Relaxed crystal structures

NaThReH6 (F-43m), relaxed in r2SCAN:
{"group": "F-43m", "cell": {"a": 7.214}, "sites": [["Re", "4a", 0, 0, 0], ["Na", "4c", 0.25, 0.25, 0.25], ["Th", "4d", 0.75, 0.75, 0.75], ["H", "24f", 0.2445, 0, 0]]}

NaTaWH6 (F-43m), relaxed in r2SCAN:
{"group": "F-43m", "cell": {"a": 6.62}, "sites": [["W", "4a", 0, 0, 0], ["Na", "4c", 0.25, 0.25, 0.25], ["Ta", "4d", 0.75, 0.75, 0.75], ["H", "24f", 0.2707, 0, 0]]}

NaHfOsH6 (F-43m), relaxed in r2SCAN:
{"group": "F-43m", "cell": {"a": 6.731}, "sites": [["Os", "4a", 0, 0, 0], ["Na", "4c", 0.25, 0.25, 0.25], ["Hf", "4d", 0.75, 0.75, 0.75], ["H", "24f", 0.255, 0, 0]]}

NaHfReH6 (P3m1), relaxed in r2SCAN:
{"group": "P3m1", "cell": {"a": 4.628, "c": 5.086}, "sites": [["Re", "1a", 0, 0, 0], ["Hf", "1b", "1/3", "2/3", 0.9271], ["Na", "1c", "2/3", "1/3", 0.3811], ["H", "3d", 0.1691, 0.8309, 0.2283], ["H", "3d", 0.8279, 0.1721, 0.7906]]}

NaMgIrH6 (P3m1), relaxed in r2SCAN:
{"group": "P3m1", "cell": {"a": 4.672, "c": 4.877}, "sites": [["Ir", "1a", 0, 0, 0], ["Mg", "1b", "1/3", "2/3", 0.9293], ["Na", "1c", "2/3", "1/3", 0.3493], ["H", "3d", 0.1561, 0.8439, 0.222], ["H", "3d", 0.8356, 0.1644, 0.7988]]}
